Relaxed surfaces of CuIn3P2Te2 (P-4m2)

Miller indices refer to the conventional cell with roughly a = 4.3 Å, c = 12.3 Å. A slab's termination, or an adsorbate's site, needn't be the most stable one. Unless it was free, the lattice is the bulk crystal's, which may come from another functional.

A (001) slab (CuIn3P2Te2), relaxed in r2SCAN+rVV10 with the first 4 atoms held:
8
Lattice="4.2624 0 0 0 4.2624 0 0 0 25.0751" pbc="T T F"
In 2.131 2.131 10.373
P 0 2.131 11.802
In 0 0 13.238
P 2.131 0 14.674
Cu 0 0 7.414
Te 2.131 0 8.43
In 2.131 2.131 16.172
Te 0 2.131 17.897
